Relaxed structures from a DFT study of the I2 stacking fault on (0001) in a random wurtzite Ga0.5Al0.5N alloy

They can include metastable forms and reference structures, such as a clean host or a free molecule. Learned potentials proposed many of the starting structures, and made any amorphous part.

The alloy (36 Al, 36 Ga and 72 N atoms), relaxed in r2SCAN:
144
Lattice="9.4313 -5.4452 0 0 10.8904 0 -1.5719 -0.9075 15.2932" pbc="T T T"
Ga 4.722 -2.738 0.303
Al 7.858 -2.731 0.325
Al -0.003 0.003 0.337
Ga 3.138 0.006 0.314
Ga 6.283 -0.016 0.324
Al 1.559 2.728 0.323
Al 4.713 2.729 0.335
Ga 7.876 2.732 0.32
Ga 0.004 5.432 0.302
Ga 3.141 5.449 0.316
Al 6.294 5.456 0.314
Al 1.562 8.163 0.321
N 7.852 -2.665 2.226
N -0.005 -0.05 2.232
N 4.715 2.675 2.227
N 1.52 2.755 2.219
N 6.245 5.472 2.212
N 1.536 8.14 2.225
N 4.761 -2.742 2.265
N 3.187 0.011 2.267
N 6.258 -0.03 2.282
N 7.903 2.731 2.268
N 0.036 5.426 2.264
N 3.139 5.502 2.279
Ga 7.853 -4.521 2.862
Ga 3.145 -1.836 2.873
Al 6.292 -1.818 2.891
Ga 1.569 0.912 2.86
Al 4.729 0.9 2.884
Ga 7.862 0.894 2.896
Al -0.017 3.639 2.873
Ga 3.138 3.635 2.86
Ga 6.29 3.634 2.866
Al 1.56 6.358 2.878
Al 4.716 6.361 2.871
Al 0.012 9.064 2.883
N 7.862 -4.48 4.808
N 3.139 -1.873 4.827
N 6.288 -1.811 4.799
N 1.575 0.907 4.8
N 4.765 0.878 4.773
N 3.15 3.629 4.8
N 6.335 3.617 4.812
N -0.052 3.663 4.773
N 1.515 6.369 4.776
N 4.723 6.395 4.762
N 0 9.029 4.781
N 7.852 0.901 4.855
Al 4.73 -2.719 5.404
Al 7.851 -2.696 5.424
Ga -0.008 -0.016 5.422
Ga 3.16 -0.015 5.422
Al 6.298 -0.014 5.428
Ga 1.545 2.741 5.423
Ga 4.733 2.709 5.436
Al 7.873 2.706 5.422
Al -0.013 5.447 5.416
Ga 3.134 5.472 5.404
Ga 6.289 5.455 5.432
Al 1.561 8.154 5.405
N 4.764 -2.704 7.296
N 7.858 -2.715 7.336
N 6.29 -0.009 7.338
N 7.827 2.69 7.321
N -0.043 5.423 7.319
N 3.146 5.456 7.342
N 1.568 8.166 7.295
N -0.035 0.015 7.366
N 3.182 0.028 7.366
N 4.754 2.702 7.388
N 1.527 2.761 7.362
N 6.326 5.42 7.382
Al 6.295 -1.811 7.942
Al 7.851 0.897 7.942
Al 7.856 -4.516 7.953
Ga 3.157 -1.825 7.965
Ga 1.57 0.921 7.978
Al 4.743 0.9 7.96
Al -0.025 3.643 7.964
Ga 3.147 3.632 7.987
Al 6.307 3.619 7.962
Ga 1.548 6.346 7.981
Ga 4.73 6.365 7.981
Ga -0.015 9.062 7.975
N 7.861 -4.528 9.84
N 6.243 -1.842 9.842
N 4.723 0.901 9.846
N 3.137 -1.867 9.918
N 7.905 0.915 9.852
N 1.573 0.961 9.919
N 6.339 3.607 9.856
N 0.027 3.668 9.865
N 3.112 3.67 9.936
N 1.568 6.353 9.939
N 4.672 6.373 9.928
N 0.013 9.026 9.927
Al 4.712 -2.726 10.522
Ga 7.861 -2.709 10.506
Ga -0.003 -0.005 10.516
Ga 3.145 -0.008 10.516
Ga 6.305 -0.008 10.502
Ga 4.721 2.728 10.501
Al 7.87 2.7 10.498
Al 1.561 2.754 10.51
Ga 6.287 5.444 10.506
Al 0.005 5.451 10.508
Al 3.132 5.463 10.533
Al 1.575 8.151 10.525
N 4.725 -2.717 12.428
N 4.714 2.718 12.438
N 7.855 2.666 12.394
N 1.531 2.758 12.402
N 0.005 5.446 12.419
N 3.142 5.501 12.435
N 6.254 5.471 12.448
N 1.609 8.144 12.421
N 7.858 -2.675 12.459
N -0.013 -0.005 12.456
N 3.142 -0.044 12.458
N 6.331 -0.032 12.46
Al 3.15 -1.838 13.033
Al 7.877 0.889 13.038
Al -0.005 3.649 13.04
Al 1.562 6.355 13.035
Ga 7.847 -4.519 13.094
Al 6.279 -1.825 13.051
Ga 1.572 0.928 13.071
Ga 4.727 0.89 13.072
Ga 6.301 3.631 13.068
Ga 3.135 3.651 13.063
Al 4.708 6.372 13.05
Ga 0.002 9.046 13.064
N 6.282 -1.866 14.95
N 3.134 -1.823 14.925
N 7.895 0.919 14.938
N 0.008 3.583 14.939
N 1.527 6.374 14.941
N 4.686 0.926 15.019
N 1.566 0.963 15.027
N 3.185 3.615 15.023
N 6.294 3.68 15.021
N 4.758 6.329 14.957
N -0.046 9.053 15.024
N 7.86 -4.542 15.057

The alloy (36 Al, 36 Ga and 72 N atoms), relaxed in r2SCAN:
144
Lattice="9.4313 -5.4452 0 0 10.8904 0 0 1.8151 15.2941" pbc="T T T"
Al 7.852 -2.718 0.313
Al 3.143 0.004 0.328
Ga 6.297 -0.022 0.322
Al 1.565 2.737 0.325
Ga 4.707 2.737 0.333
Ga 7.874 2.714 0.333
Al 0.004 5.432 0.306
Al 3.122 5.442 0.307
Al 6.284 5.455 0.316
Ga 1.58 8.146 0.314
Ga 4.714 8.162 0.304
Ga 0.011 10.907 0.331
N 7.807 -2.701 2.21
N 3.112 -0.025 2.231
N 9.426 0.054 2.213
N 1.563 2.677 2.223
N 6.286 5.397 2.213
N 3.085 5.471 2.206
N 6.334 -0.024 2.279
N 4.756 2.737 2.281
N 7.837 2.695 2.289
N 1.61 8.144 2.273
N 4.71 8.219 2.269
N 0.041 10.901 2.277
Al 6.284 -1.811 2.875
Ga 9.419 -1.8 2.855
Al 1.584 0.9 2.881
Ga 4.719 0.889 2.881
Al 7.868 0.904 2.89
Ga 3.136 3.635 2.862
Al 6.304 3.625 2.883
Al 1.553 6.358 2.872
Ga 4.705 6.353 2.85
Ga 7.856 6.354 2.868
Ga 0.008 9.064 2.903
Al 3.135 9.08 2.877
N 6.293 -1.775 4.765
N 1.572 0.864 4.781
N 4.712 0.852 4.833
N 7.863 0.912 4.799
N 3.145 3.631 4.801
N 6.339 3.603 4.774
N 0.001 3.688 4.804
N 7.905 6.34 4.813
N 1.52 6.383 4.771
N 4.721 6.351 4.793
N 3.089 9.092 4.776
N 9.427 3.625 4.86
Ga 7.86 -2.713 5.433
Al 3.133 -0.013 5.405
Al 6.304 0.004 5.403
Al 9.424 0.026 5.424
Ga 1.562 2.709 5.423
Ga 4.733 2.71 5.422
Al 7.871 2.709 5.427
Ga 6.303 5.433 5.437
Ga 3.117 5.464 5.423
Al 1.56 8.169 5.415
Ga 4.705 8.192 5.404
Al 0.013 10.875 5.422
N 3.14 -0.002 7.295
N 6.337 0.018 7.295
N 9.43 0.007 7.336
N 7.861 2.714 7.338
N 9.399 5.413 7.321
N 1.53 8.144 7.318
N 4.718 8.177 7.343
N 7.898 -2.748 7.383
N 1.536 2.738 7.367
N 4.754 2.751 7.367
N 6.325 5.426 7.389
N 3.099 5.483 7.361
Al 7.867 0.911 7.942
Al 9.424 3.62 7.941
Ga 6.302 -1.802 7.981
Al 9.427 -1.793 7.954
Ga 1.558 0.894 7.976
Ga 4.73 0.898 7.964
Ga 3.142 3.645 7.978
Al 6.314 3.623 7.96
Al 7.879 6.342 7.964
Al 1.547 6.366 7.964
Ga 4.717 6.353 7.988
Ga 3.12 9.069 7.98
N 7.814 0.88 9.842
N -0.001 3.642 9.84
N 6.294 3.624 9.846
N 6.245 -1.792 9.928
N 1.586 0.856 9.928
N 4.711 0.855 9.918
N 3.145 3.685 9.919
N 7.911 6.328 9.859
N 1.6 6.391 9.864
N 4.68 6.392 9.938
N 0.047 9.083 9.85
N 3.14 9.074 9.938
Ga 7.858 -2.724 10.507
Al 3.151 -0.019 10.526
Al 6.285 -0.001 10.529
Ga 1.567 2.718 10.509
Ga 4.716 2.714 10.515
Ga 7.878 2.714 10.498
Ga 0.003 5.463 10.506
Al 3.129 5.476 10.518
Ga 6.29 5.451 10.501
Al 1.577 8.173 10.51
Al 4.706 8.187 10.527
Al 0.012 10.866 10.499
N 3.189 -0.031 12.421
N 6.299 0.01 12.441
N 1.554 2.718 12.445
N 6.277 5.441 12.438
N 3.095 5.477 12.415
N 1.578 8.168 12.422
N 4.722 8.224 12.422
N -0.001 10.831 12.399
N 7.825 -2.699 12.451
N 4.711 2.677 12.457
N 7.903 2.691 12.452
N 0.001 5.501 12.456
Al 4.721 0.888 13.049
Al 0.015 9.053 13.04
Al 3.143 9.068 13.03
Al 6.28 -1.796 13.053
Ga 9.419 -1.788 13.08
Ga 1.583 0.88 13.05
Al 7.858 0.903 13.059
Ga 3.138 3.64 13.074
Ga 6.299 3.611 13.06
Ga 7.871 6.348 13.063
Al 1.564 6.375 13.063
Ga 4.7 6.381 13.061
N 0.003 9.025 14.942
N 3.147 9.022 14.932
N 6.328 -1.832 14.963
N 9.429 -1.76 15.031
N 1.607 0.917 14.999
N 4.676 0.928 14.951
N 7.898 0.879 14.964
N 3.1 3.619 15.032
N 6.284 3.627 14.997
N 1.572 6.349 14.981
N 4.707 6.405 15.02
N 7.835 6.373 15.011

The alloy (36 Al, 36 Ga and 72 N atoms), relaxed in r2SCAN:
144
Lattice="9.4313 -5.4452 0 0 10.8904 0 1.5719 -0.9075 15.2937" pbc="T T T"
Al 9.441 -5.441 0.334
Ga 7.861 -2.729 0.322
Al 3.142 -0.001 0.318
Ga 6.27 -0.003 0.313
Ga 9.427 -0.006 0.304
Al 1.583 2.725 0.333
Al 4.707 2.718 0.334
Al 7.864 2.72 0.323
Ga 3.144 5.44 0.314
Ga 6.296 5.454 0.324
Ga 1.575 8.172 0.304
Al 4.7 8.169 0.308
N 3.138 -0.052 2.218
N 7.862 2.67 2.218
N 1.571 2.785 2.234
N 4.664 2.751 2.227
N 9.389 5.468 2.226
N 4.676 8.142 2.216
N 7.902 -2.739 2.28
N 6.324 0.007 2.265
N 9.4 -0.027 2.267
N 3.177 5.429 2.273
N 6.287 5.504 2.286
N 1.608 8.174 2.255
Al 7.862 -4.528 2.881
Ga 6.283 -1.837 2.877
Al 9.437 -1.813 2.89
Ga 1.568 0.926 2.86
Ga 4.709 0.908 2.861
Al 7.87 0.897 2.877
Al 3.13 3.642 2.88
Ga 6.285 3.633 2.857
Ga 9.432 3.63 2.868
Ga 1.571 6.341 2.895
Al 4.705 6.36 2.877
Al 3.15 9.062 2.873
N 7.868 -4.495 4.769
N 6.281 -1.872 4.829
N 9.434 -1.808 4.799
N 4.719 0.905 4.8
N 7.909 0.877 4.769
N 1.577 0.965 4.808
N 6.297 3.628 4.798
N 9.479 3.615 4.813
N 3.095 3.663 4.778
N 4.66 6.37 4.776
N 3.142 9.028 4.775
N 1.564 6.347 4.854
Ga 9.435 -5.436 5.432
Al 7.875 -2.717 5.404
Ga 3.136 -0.017 5.422
Ga 6.305 -0.015 5.421
Al 9.441 -0.013 5.428
Al 1.565 2.75 5.424
Ga 4.691 2.74 5.422
Ga 7.878 2.707 5.437
Al 3.131 5.449 5.415
Ga 6.278 5.471 5.405
Al 1.585 8.151 5.422
Al 4.703 8.154 5.404
N 7.908 -2.704 7.296
N 9.433 -0.008 7.338
N 1.57 2.73 7.337
N 3.101 5.423 7.318
N 6.29 5.455 7.343
N 1.54 8.135 7.32
N 4.711 8.166 7.294
N 3.108 0.015 7.367
N 6.326 0.028 7.365
N 7.898 2.702 7.388
N 4.671 2.76 7.361
N 9.47 5.42 7.382
Al 9.438 -1.811 7.943
Al 1.564 6.342 7.942
Ga 7.875 -4.525 7.981
Ga 6.3 -1.824 7.965
Al 1.567 0.929 7.953
Ga 4.716 0.92 7.977
Al 7.886 0.9 7.961
Al 3.119 3.644 7.964
Ga 6.291 3.63 7.987
Al 9.452 3.619 7.963
Ga 4.691 6.347 7.981
Ga 3.13 9.061 7.976
N 9.386 -1.841 9.843
N 1.571 0.916 9.841
N 7.865 0.901 9.846
N 6.28 -1.866 9.917
N 4.721 0.959 9.918
N 9.484 3.607 9.857
N 3.171 3.669 9.866
N 6.255 3.667 9.936
N 1.618 6.361 9.851
N 4.711 6.353 9.939
N 7.817 6.373 9.929
N 3.159 9.025 9.926
Al 7.853 -2.723 10.523
Ga 3.143 -0.004 10.509
Ga 6.29 -0.01 10.523
Ga 9.448 -0.005 10.5
Ga 1.573 2.738 10.504
Al 4.703 2.75 10.512
Ga 7.867 2.728 10.5
Ga 9.429 5.443 10.513
Al 3.148 5.452 10.511
Al 6.275 5.461 10.526
Al 1.585 8.145 10.497
Al 4.721 8.151 10.527
N 7.863 -2.713 12.429
N 3.135 -0.001 12.442
N 4.669 2.749 12.406
N 7.861 2.719 12.436
N 3.147 5.447 12.426
N 6.286 5.494 12.422
N 1.576 8.114 12.393
N 4.755 8.142 12.423
N 9.393 -5.421 12.463
N 6.29 -0.047 12.47
N 9.472 -0.026 12.454
N 1.567 2.772 12.455
Al 7.84 -4.514 13.045
Al 9.42 -1.82 13.038
Al 3.135 3.648 13.043
Ga 6.276 3.647 13.05
Al 1.584 6.337 13.04
Al 4.714 6.349 13.031
Al 6.291 -1.841 13.058
Ga 1.567 0.927 13.083
Ga 4.717 0.92 13.083
Ga 7.873 0.896 13.081
Ga 9.451 3.624 13.074
Ga 3.152 9.056 13.058
N 7.817 -4.511 14.949
N 9.417 -1.821 14.929
N 3.145 3.586 14.943
N 1.539 6.373 14.942
N 4.744 6.363 14.933
N 3.143 -1.767 15.014
N 6.238 -1.839 14.967
N 1.617 0.888 15.033
N 4.72 0.906 15.049
N 7.855 0.954 15.034
N 6.296 3.584 14.998
N 9.482 3.612 15.031

The alloy (36 Al, 36 Ga and 72 N atoms), relaxed in r2SCAN:
144
Lattice="9.4313 -5.4452 0 0 10.8904 0 0 -1.8151 15.2951" pbc="T T T"
Al 7.854 -4.529 0.315
Al 3.144 -1.82 0.293
Ga 6.297 -1.824 0.308
Al 1.565 0.921 0.312
Ga 4.709 0.902 0.307
Ga 7.869 0.9 0.305
Al 0.006 3.618 0.306
Al 3.122 3.631 0.316
Al 6.284 3.645 0.314
Ga 1.582 6.346 0.301
Ga 4.714 6.344 0.305
Ga 0.01 9.085 0.318
N 7.809 -4.503 2.22
N 3.111 -1.851 2.196
N 9.422 -1.857 2.215
N 1.575 0.963 2.208
N 3.091 3.656 2.223
N 6.295 3.683 2.21
N 6.32 -1.804 2.269
N 4.763 0.879 2.256
N 7.833 0.881 2.253
N 4.703 6.299 2.264
N 1.602 6.366 2.26
N 0.047 9.062 2.267
Ga 3.138 -0.008 2.843
Ga 4.71 2.735 2.843
Ga 9.423 -5.416 2.858
Ga 4.713 -2.74 2.868
Al 7.863 -2.721 2.873
Al 6.299 -0.016 2.877
Al 1.557 2.738 2.858
Ga 7.861 2.726 2.867
Ga 0.005 5.428 2.883
Al 3.131 5.437 2.87
Al 6.288 5.459 2.856
Al 1.581 8.153 2.874
N 4.71 -2.779 4.827
N 7.862 -2.714 4.79
N 3.145 -0.007 4.789
N 6.339 -0.035 4.771
N 0.003 0.065 4.81
N 4.722 2.727 4.789
N 7.909 2.707 4.816
N 1.519 2.761 4.763
N 3.086 5.458 4.773
N 6.295 5.495 4.753
N 1.57 8.117 4.778
N 9.425 -0.008 4.85
Al 6.303 -3.622 5.408
Al 9.424 -3.598 5.428
Ga 1.561 -0.924 5.419
Ga 4.731 -0.924 5.422
Al 7.872 -0.921 5.434
Ga 3.117 1.832 5.41
Ga 6.303 1.801 5.431
Al 1.558 4.54 5.423
Ga 4.707 4.567 5.402
Ga 7.861 4.55 5.428
Al 0.013 7.24 5.429
Al 3.133 7.244 5.409
N 6.337 -3.611 7.298
N 9.43 -3.621 7.338
N 7.863 -0.916 7.343
N 9.399 1.78 7.325
N 1.529 4.515 7.323
N 4.719 4.549 7.34
N 3.141 7.257 7.297
N 1.536 -0.894 7.364
N 4.753 -0.88 7.366
N 6.324 1.793 7.385
N 3.098 1.852 7.353
N 7.896 4.513 7.38
Al 9.426 -5.424 7.949
Al 7.867 -2.719 7.946
Al 9.424 -0.011 7.948
Ga 4.729 -2.731 7.966
Ga 3.142 0.014 7.974
Al 6.313 -0.007 7.96
Al 1.548 2.735 7.964
Ga 4.717 2.722 7.981
Al 7.878 2.711 7.96
Ga 3.122 5.438 7.983
Ga 6.302 5.457 7.982
Ga 1.558 8.154 7.976
N 7.815 -2.751 9.845
N 0 0.01 9.837
N 6.294 -0.007 9.847
N 4.711 -2.774 9.919
N 3.147 0.052 9.916
N 7.911 2.698 9.855
N 1.599 2.761 9.864
N 4.681 2.761 9.932
N 3.14 5.444 9.94
N 0.047 5.454 9.857
N 6.244 5.466 9.93
N 1.586 8.118 9.927
Al 6.284 -3.632 10.527
Ga 1.568 -0.912 10.508
Ga 4.717 -0.916 10.519
Ga 7.877 -0.915 10.501
Ga 0.003 1.829 10.505
Al 3.13 1.844 10.51
Ga 6.291 1.822 10.497
Al 1.578 4.542 10.513
Ga 7.858 4.535 10.505
Al 4.704 4.552 10.53
Al 0.011 7.24 10.501
Al 3.15 7.243 10.525
N 6.301 -3.624 12.436
N 1.556 -0.909 12.444
N 3.093 1.845 12.402
N 6.281 1.812 12.432
N 1.579 4.538 12.427
N 4.715 4.585 12.429
N 7.823 4.56 12.448
N 0 7.211 12.401
N 3.187 7.235 12.418
N 4.715 -0.954 12.466
N 7.904 -0.937 12.455
N 0 1.862 12.457
Al 0.017 5.43 13.036
Al 3.142 5.446 13.034
Al 6.277 5.46 13.047
Ga 9.417 -5.428 13.087
Al 4.725 -2.749 13.05
Al 7.859 -2.729 13.053
Ga 3.139 0.015 13.071
Ga 6.302 -0.013 13.069
Al 1.563 2.74 13.055
Ga 4.697 2.736 13.06
Ga 7.868 2.721 13.072
Ga 1.584 8.147 13.06
N 4.689 -2.751 14.948
N 7.901 -2.749 14.947
N 6.319 5.418 14.944
N 0.008 5.453 14.928
N 3.147 5.481 14.933
N 9.424 -5.452 15.04
N 1.611 -2.689 15.012
N 3.104 0.026 15.02
N 6.291 0.044 15.008
N 1.568 2.681 14.96
N 4.698 2.672 15.011
N 7.83 2.749 15.023

The alloy (36 Al, 36 Ga and 72 N atoms), relaxed in r2SCAN:
144
Lattice="9.4313 -5.4452 0 0 10.8904 0 1.5719 0.9075 15.295" pbc="T T T"
Ga 6.288 -1.832 0.303
Al 9.436 -1.816 0.303
Al 1.571 0.915 0.316
Ga 4.696 0.898 0.312
Ga 7.871 0.9 0.319
Al 3.133 3.638 0.303
Al 6.289 3.636 0.314
Ga 9.431 3.634 0.315
Ga 1.576 6.34 0.303
Ga 4.711 6.355 0.307
Al 7.865 6.362 0.304
Al 3.145 9.076 0.303
N 9.387 -1.778 2.21
N 1.619 0.895 2.215
N 6.338 3.608 2.209
N 3.147 3.691 2.2
N 7.866 6.408 2.203
N 3.175 9.088 2.21
N 6.277 -1.87 2.261
N 4.681 0.873 2.263
N 7.896 0.916 2.278
N 9.402 3.603 2.26
N 1.564 6.307 2.263
N 4.668 6.379 2.269
Ga 1.567 2.745 2.845
Ga 4.717 2.728 2.843
Ga 6.291 5.454 2.845
Al 7.864 -2.709 2.85
Al 3.138 -0.022 2.869
Ga 6.291 -0.021 2.88
Al 9.432 -0.005 2.885
Al 7.865 2.71 2.873
Al 3.133 5.455 2.873
Ga 9.438 5.454 2.858
Ga 1.581 8.158 2.881
Al 4.699 8.17 2.868
N 7.868 -2.674 4.748
N 3.134 -0.055 4.774
N 6.284 -0.06 4.836
N 9.432 0.004 4.798
N 4.72 2.722 4.789
N 7.908 2.688 4.767
N 1.575 2.785 4.799
N 6.298 5.447 4.79
N 9.482 5.432 4.808
N 3.092 5.48 4.775
N 1.566 8.162 4.849
N 4.654 8.185 4.772
Ga 9.434 -3.618 5.424
Al 4.701 -0.922 5.41
Al 7.875 -0.903 5.414
Ga 3.135 1.798 5.412
Ga 6.303 1.798 5.423
Al 9.443 1.801 5.431
Ga 7.879 4.523 5.43
Al 1.565 4.565 5.429
Ga 4.692 4.556 5.418
Al 3.129 7.263 5.425
Ga 6.278 7.29 5.397
Al 1.581 9.963 5.431
N 4.711 -0.909 7.298
N 7.909 -0.89 7.302
N 9.435 1.807 7.341
N 1.571 4.546 7.338
N 3.101 7.239 7.324
N 6.291 7.272 7.337
N 1.538 9.948 7.325
N 9.469 -3.655 7.378
N 3.109 1.83 7.36
N 6.326 1.843 7.367
N 7.898 4.517 7.384
N 4.671 4.576 7.358
Al 9.44 0.004 7.946
Al 1.568 2.743 7.949
Al 1.564 8.157 7.949
Ga 7.874 -2.712 7.982
Ga 3.128 -0.012 7.975
Ga 6.301 -0.009 7.967
Ga 4.713 2.736 7.975
Al 7.886 2.716 7.959
Ga 6.291 5.447 7.982
Al 9.45 5.435 7.961
Al 3.12 5.458 7.964
Ga 4.694 8.161 7.982
N 9.387 -0.028 9.844
N 1.572 2.732 9.837
N 7.865 2.716 9.845
N 7.815 -2.703 9.93
N 3.157 -0.05 9.925
N 6.282 -0.051 9.919
N 4.718 2.775 9.917
N 9.482 5.421 9.855
N 3.17 5.484 9.865
N 6.253 5.484 9.933
N 1.618 8.176 9.857
N 4.712 8.167 9.939
Ga 9.431 -3.633 10.505
Al 4.721 -0.925 10.525
Al 7.856 -0.91 10.526
Ga 3.14 1.81 10.509
Ga 6.288 1.807 10.519
Ga 9.448 1.807 10.501
Ga 7.863 4.543 10.498
Ga 1.574 4.551 10.506
Al 4.703 4.567 10.51
Al 3.15 7.265 10.512
Al 6.275 7.276 10.531
Al 1.583 9.962 10.501
N 9.398 -3.607 12.448
N 4.757 -0.933 12.418
N 7.871 -0.902 12.435
N 3.128 1.811 12.445
N 7.853 4.531 12.434
N 4.668 4.569 12.402
N 3.151 7.261 12.425
N 6.285 7.31 12.43
N 1.572 9.933 12.4
N 6.286 1.769 12.465
N 9.474 1.785 12.454
N 1.57 4.585 12.458
Al 7.849 -2.708 13.044
Al 6.295 -0.026 13.048
Al 1.587 8.151 13.035
Al 4.711 8.17 13.037
Ga 3.155 -0.023 13.063
Al 9.428 -0.005 13.054
Ga 1.561 2.741 13.089
Ga 4.71 2.738 13.069
Ga 7.872 2.705 13.073
Ga 9.439 5.443 13.069
Al 3.135 5.463 13.052
Ga 6.272 5.461 13.061
N 7.894 -2.755 14.939
N 6.258 -0.028 14.943
N 1.578 8.171 14.925
N 4.71 8.208 14.939
N 3.178 0.026 15.016
N 9.463 -0.025 14.95
N 1.575 2.722 15.045
N 4.673 2.753 15.017
N 7.858 2.755 15.015
N 3.142 5.402 14.954
N 6.281 5.402 15.014
N 9.399 5.472 15.017

The alloy (36 Al, 36 Ga and 72 N atoms), relaxed in r2SCAN:
144
Lattice="9.4313 -5.4452 0 0 10.8904 0 -1.5719 0.9075 15.295" pbc="T T T"
Al 7.87 -4.532 0.308
Ga 6.288 -1.816 0.303
Al 1.56 0.906 0.315
Ga 4.702 0.902 0.325
Ga 7.864 0.897 0.319
Al 0.014 3.633 0.291
Al 3.14 3.627 0.303
Al 6.279 3.636 0.315
Ga 1.574 6.348 0.301
Ga 4.723 6.36 0.293
Ga 0 9.083 0.327
Al 3.14 9.066 0.3
N 7.904 -4.546 2.209
N 1.534 0.874 2.213
N 3.191 3.609 2.201
N 6.256 3.607 2.21
N 0.007 3.693 2.191
N 4.725 6.407 2.247
N 3.133 9.013 2.208
N 6.241 -1.782 2.261
N 4.745 0.913 2.283
N 7.851 0.86 2.276
N 1.526 6.373 2.263
N 0.026 9.087 2.28
Ga 1.574 2.722 2.833
Al 4.707 -2.705 2.859
Ga 7.862 -2.699 2.85
Ga 3.137 -0.029 2.863
Al 6.284 0.001 2.896
Al 4.724 2.714 2.861
Ga 7.853 2.714 2.888
Ga 3.145 5.447 2.85
Ga 6.301 5.446 2.856
Al -0.01 5.453 2.874
Al 1.566 8.164 2.869
Al -0.002 10.883 2.872
N 4.719 -2.672 4.756
N 7.868 -2.66 4.804
N 3.137 -0.063 4.823
N 6.287 0.006 4.807
N 1.578 2.719 4.78
N 4.767 2.69 4.758
N 3.154 5.444 4.795
N 6.343 5.429 4.807
N -0.049 5.479 4.776
N 1.517 8.182 4.772
N -0.006 10.842 4.776
N 7.85 2.717 4.854
Ga 6.291 -3.618 5.421
Al 4.728 -0.901 5.415
Al 7.852 -0.879 5.432
Ga -0.006 1.8 5.416
Ga 3.161 1.797 5.413
Al 6.297 1.803 5.436
Ga 4.737 4.522 5.429
Al 7.873 4.519 5.432
Ga 1.549 4.553 5.417
Al -0.014 7.264 5.422
Ga 3.135 7.286 5.404
Al 1.558 9.967 5.408
N 4.763 -0.889 7.302
N 7.857 -0.899 7.34
N 6.289 1.808 7.344
N 7.827 4.504 7.326
N -0.044 7.239 7.323
N 3.147 7.271 7.342
N 1.567 9.981 7.296
N -0.035 1.83 7.362
N 3.182 1.843 7.36
N 4.754 4.516 7.383
N 1.527 4.574 7.358
N 6.324 7.236 7.376
Al 7.855 -2.702 7.949
Al 6.295 0.004 7.946
Al 7.851 2.713 7.948
Ga 4.731 -2.711 7.982
Ga 3.156 -0.007 7.966
Ga 1.571 2.736 7.975
Al 4.74 2.716 7.96
Ga 3.146 5.445 7.982
Al 6.306 5.435 7.96
Al -0.024 5.458 7.964
Ga 1.549 8.161 7.982
Ga -0.015 10.878 7.976
N 7.859 -2.713 9.837
N 6.243 -0.028 9.845
N 4.72 2.715 9.846
N 3.138 -0.051 9.918
N 7.906 2.731 9.856
N 1.575 2.774 9.916
N 6.338 5.421 9.854
N 0.028 5.484 9.865
N 3.11 5.484 9.933
N 1.568 8.167 9.94
N 4.673 8.189 9.93
N 0.014 10.84 9.926
Al 4.712 -0.909 10.527
Ga 7.863 -0.893 10.505
Ga -0.004 1.81 10.508
Ga 3.144 1.806 10.52
Ga 6.304 1.808 10.5
Ga 4.72 4.543 10.497
Al 7.87 4.517 10.5
Al 1.559 4.566 10.511
Al 0.005 7.265 10.512
Al 3.132 7.276 10.531
Ga 6.287 7.257 10.506
Al 1.578 9.966 10.525
N 6.254 -3.608 12.449
N 1.614 -0.933 12.417
N 4.726 -0.899 12.436
N -0.016 1.81 12.443
N 4.71 4.532 12.432
N 7.858 4.487 12.4
N 1.524 4.566 12.403
N 0.005 7.262 12.426
N 3.145 7.312 12.43
N 7.86 -0.858 12.458
N 3.142 1.769 12.465
N 6.33 1.786 12.453
Al 4.709 -2.704 13.046
Al 7.872 2.708 13.038
Al 1.568 8.169 13.033
Ga 7.848 -2.704 13.087
Al 3.148 -0.024 13.051
Al 6.285 -0.004 13.052
Ga 1.566 2.734 13.073
Ga 4.728 2.706 13.071
Ga 6.294 5.441 13.072
Al -0.005 5.465 13.053
Ga 3.129 5.461 13.057
Ga 0.01 10.866 13.061
N 4.762 -2.743 14.943
N 3.106 -0.023 14.949
N 6.325 -0.024 14.945
N 7.858 2.731 14.93
N 1.57 8.203 14.932
N 7.861 -2.722 15.04
N 0.034 0.022 15.011
N 1.525 2.741 15.023
N 4.714 2.757 15.01
N 0.011 5.406 14.957
N 3.135 5.405 15.008
N 6.252 5.467 15.023
